Relaxed surfaces of Bi4TeS5 (C2/m)

Miller indices refer to the conventional cell with roughly a = 18.1 Å, b = 4.1 Å, c = 8.7 Å, beta = 100.5°. A slab's termination, or an adsorbate's site, needn't be the most stable one. Unless it was free, the lattice is the bulk crystal's, which may come from another functional.

A (201) slab (24 Bi, 30 S and 6 Te atoms), relaxed in r2SCAN+rVV10:
60
Lattice="8.2483 0 0 2.0621 13.8072 0 0 0 30.0484" pbc="T T F"
Te 8.131 0.046 6.927
S 8.293 10.3 7.933
S 4.136 10.355 7.893
Bi 1.859 1.329 8.766
S 2.037 6.703 8.787
S 6.222 6.671 8.763
Bi 6.316 1.259 8.934
Bi 6.218 11.622 9.18
Bi 2.078 11.699 9.285
S 4.069 3.483 9.564
Bi 4.123 8.485 9.745
Bi 8.308 8.416 9.787
S 8.24 2.728 9.996
S 4.119 13.346 10.483
Bi 2.155 4.911 10.642
Bi 6.08 4.907 10.56
S 8.322 13.23 10.62
S 6.143 9.938 11.094
S 2.112 9.73 11.18
Te 4.148 6.525 12.303
Te 8.191 6.587 12.437
S 2.053 3.397 13.443
S 6.205 3.375 13.465
Bi 1.981 8.199 14.018
S 6.184 13.36 14.018
Bi 6.242 8.117 14.243
S 2.053 13.277 14.173
Bi 4.112 4.626 14.895
Bi 8.267 4.649 14.921
S 4.127 9.985 14.918
Bi 2.043 1.258 15.128
S 8.245 9.729 15.131
Bi 6.199 1.281 15.153
Bi 6.13 11.597 15.806
S 2.071 6.437 15.876
S 6.189 6.355 16.03
Bi 2.143 11.516 16.03
S 4.105 2.532 16.584
S 8.257 2.51 16.606
Te 4.181 13.128 17.612
Te 8.224 13.189 17.745
S 2.012 9.984 18.869
S 6.229 9.776 18.954
Bi 8.156 0.996 19.407
S 4.051 6.484 19.429
Bi 4.231 1 19.489
S 8.254 6.368 19.566
S 2.071 3.179 20.052
Bi 8.249 11.229 20.304
Bi 4.064 11.298 20.261
S 6.242 2.424 20.484
Bi 2.046 8.016 20.763
Bi 6.154 8.093 20.868
Bi 3.994 4.648 21.114
Bi 8.451 4.578 21.282
S 2.087 13.011 21.261
S 6.151 13.043 21.285
S 4.08 9.414 22.115
S 8.236 9.359 22.155
Te 2.179 5.862 23.122

A (001) slab (16 Bi, 20 S and 4 Te atoms), relaxed in r2SCAN+rVV10:
40
Lattice="8.2483 0 0 2.0621 8.9082 0 0 0 30.5675" pbc="T T F"
S 8.249 1.964 6.987
S 2.097 4.763 8.55
Bi 1.915 2.25 8.638
Bi 6.351 2.246 8.646
S 6.168 4.768 8.556
S 4.19 7.954 10.323
S 8.2 8.022 10.332
Bi 4.146 5.317 10.474
Bi 8.251 5.401 10.49
Te 8.26 2.196 10.959
Te 4.124 2.174 11.299
Bi 2.074 8.163 12.24
Bi 6.187 8.13 12.303
S 6.243 5.406 12.391
S 2.02 5.481 12.406
Bi 2.16 2.592 13.563
Bi 6.101 2.568 13.568
S 2.023 0.082 14.086
S 6.237 0.052 14.084
S 4.131 3.167 15.268
S 8.242 3.753 15.3
S 2.101 6.839 16.482
S 6.135 6.868 16.484
Bi 1.965 4.329 17.005
Bi 6.271 4.353 16.999
S 2.104 1.439 18.162
S 6.129 1.515 18.177
Bi 4.112 7.666 18.327
Bi 8.248 7.698 18.264
Te 8.248 4.746 19.268
Te 4.112 4.725 19.608
Bi 4.121 1.519 20.077
Bi 8.226 1.603 20.093
S 6.235 7.807 20.236
S 1.996 7.875 20.245
Bi 2.209 4.671 21.929
Bi 6.022 4.674 21.921
S 2.027 2.157 22.018
S 6.204 2.152 22.012
S 4.123 4.957 23.581

A (101) slab (32 Bi, 40 S and 8 Te atoms), relaxed in r2SCAN+rVV10 with the first 28 atoms held:
80
Lattice="8.2483 0 0 0 21.675 0 0 0 27.9375" pbc="T T F"
Bi 0 17.39 11.917
Bi 4.124 17.39 11.917
Bi 2.062 21.01 11.948
Bi 6.186 21.01 11.948
Bi 0 2.663 12.679
Bi 4.124 2.663 12.679
Bi 2.062 6.282 12.711
Bi 6.186 6.282 12.711
S 0 0.16 13.696
S 4.124 0.16 13.696
S 2.062 11.279 13.85
S 6.186 11.279 13.85
S 0 7.701 13.969
S 4.124 7.701 13.969
Te 2.062 18.539 13.969
Te 6.186 18.539 13.969
S 2.062 4.124 14.087
S 6.186 4.124 14.087
S 0 15.242 14.242
S 4.124 15.242 14.242
Bi 2.062 9.12 15.227
Bi 6.186 9.12 15.227
Bi 0 12.74 15.258
Bi 4.124 12.74 15.258
Bi 2.062 16.068 15.989
Bi 6.186 16.068 15.989
Bi 0 19.687 16.021
Bi 4.124 19.687 16.021
S 8.231 3.245 6.954
Te 6.164 13.493 7.202
S 2.137 6.407 7.264
S 6.181 6.46 7.268
S 4.17 10.031 7.515
S 0.006 10.093 7.482
Bi 1.938 4.147 8.337
Bi 6.339 4.15 8.362
Bi 4.205 7.697 8.796
Bi 0.003 7.813 8.765
Bi 2.122 10.952 9.069
Bi 6.219 11.046 9.156
Bi 4.24 14.431 9.301
Bi 8.111 14.481 9.256
Te 0.014 5.041 10.502
S 6.287 8.589 10.479
S 2.028 8.814 10.47
S 6.164 15.713 10.609
S 2.06 16.227 10.605
S 4.143 19.561 10.554
S 8.23 19.56 10.554
Te 4.11 5.152 10.739
S 4.175 12.38 10.706
S 8.247 12.446 10.66
S 2.065 1.825 10.936
S 6.184 1.842 10.926
S 2.06 13.561 17.012
S 6.189 13.578 17.002
S 0.051 3.023 17.231
Te 8.234 10.251 17.198
S 4.122 2.956 17.278
S 6.184 20.851 17.332
S 2.04 21.365 17.329
Te 4.138 10.361 17.435
S 0.018 17.516 17.384
S 4.106 17.517 17.383
S 6.152 6.588 17.467
S 2.163 6.813 17.459
Bi 0.115 0.971 18.636
Bi 3.987 0.921 18.681
Bi 2.095 4.357 18.782
Bi 6.246 4.45 18.869
Bi 0.081 7.705 19.142
Bi 4.127 7.589 19.172
Bi 2.215 11.253 19.575
Bi 6.062 11.255 19.601
S 0.046 5.372 20.423
S 4.13 5.31 20.455
Te 2.04 1.91 20.735
S 2.057 8.943 20.669
S 6.261 8.996 20.673
S 4.107 12.157 20.984

A (100) slab (16 Bi, 20 S and 4 Te atoms), relaxed in r2SCAN+rVV10:
40
Lattice="8.2483 0 0 0 8.3776 0 0 0 31.5876" pbc="T T F"
Te 0 1.015 7.149
Bi 1.916 2.736 8.598
Bi 6.332 2.736 8.598
S 0 4.291 9.118
S 2.258 6.076 9.972
S 5.99 6.076 9.972
Bi 0 8.014 10.225
Bi 4.124 7.993 10.299
S 1.914 1.493 10.808
S 6.334 1.493 10.808
Bi 2.057 5.639 12.578
Bi 6.191 5.639 12.578
S 0 7.52 12.82
S 4.124 7.596 12.838
S 4.124 3.648 12.891
S 0 3.678 13.067
Bi 4.124 3.547 15.404
Bi 0 3.636 15.608
S 2.074 1.736 15.794
S 6.175 1.736 15.794
Te 2.1 5.925 15.794
Te 6.148 5.925 15.794
Bi 0 8.213 15.979
Bi 4.124 8.302 16.184
S 0 8.171 18.521
S 4.124 4.253 18.75
S 4.124 8.201 18.697
S 0 4.329 18.768
Bi 2.057 6.21 19.01
Bi 6.191 6.21 19.01
S 1.914 1.978 20.78
S 6.334 1.978 20.78
Bi 4.124 3.856 21.289
Bi 0 3.835 21.363
S 2.258 5.773 21.616
S 5.99 5.773 21.616
S 0 7.558 22.47
Bi 1.916 0.735 22.989
Bi 6.332 0.735 22.989
Te 0 2.457 24.438

A (001) slab (24 Bi, 30 S and 6 Te atoms), relaxed in r2SCAN+rVV10 with the first 22 atoms held:
60
Lattice="8.2483 0 0 2.0621 8.9082 0 0 0 38.6212" pbc="T T F"
S 4.124 3.46 15.284
S 8.248 3.46 15.284
S 2.062 6.826 16.503
S 6.186 6.826 16.503
Bi 2.062 4.31 16.979
Bi 6.186 4.31 16.979
S 2.062 1.452 18.339
S 6.186 1.452 18.339
Bi 4.124 7.659 18.353
Bi 8.248 7.659 18.353
Te 4.124 4.614 19.311
Te 8.248 4.614 19.311
Bi 4.124 1.569 20.268
Bi 8.248 1.569 20.268
S 2.062 7.776 20.282
S 6.186 7.776 20.282
Bi 2.062 4.917 21.643
Bi 6.186 4.917 21.643
S 2.062 2.402 22.118
S 6.186 2.402 22.118
S 4.124 5.767 23.337
S 8.248 5.767 23.337
S 8.243 1.974 7.077
S 2.104 4.782 8.599
S 6.157 4.807 8.6
Bi 1.918 2.273 8.717
Bi 6.336 2.287 8.719
S 4.144 8.006 10.372
S 8.25 8.068 10.381
Bi 4.143 5.363 10.516
Bi 8.248 5.451 10.54
Te 8.252 2.242 11.059
Te 4.119 2.229 11.305
Bi 2.075 8.189 12.279
S 2.004 5.512 12.445
S 6.253 5.474 12.435
Bi 6.194 8.219 12.369
Bi 2.111 2.638 13.576
Bi 6.145 2.654 13.562
S 2.067 0.136 14.143
S 6.201 0.139 14.123
S 4.109 0.181 24.499
S 8.243 0.183 24.478
Bi 2.013 6.589 25.045
Bi 6.227 6.574 25.06
S 2.121 3.715 26.176
S 6.12 3.753 26.187
Bi 2.049 1.038 26.343
Bi 6.178 1.008 26.253
Te 8.253 6.998 27.316
Te 4.12 6.986 27.562
Bi 4.124 3.777 28.081
Bi 8.23 3.865 28.105
S 4.122 1.159 28.24
S 8.229 1.221 28.249
Bi 6.036 6.941 29.902
Bi 2.206 6.955 29.904
S 2.021 4.445 30.022
S 6.215 4.42 30.022
S 4.13 7.253 31.544
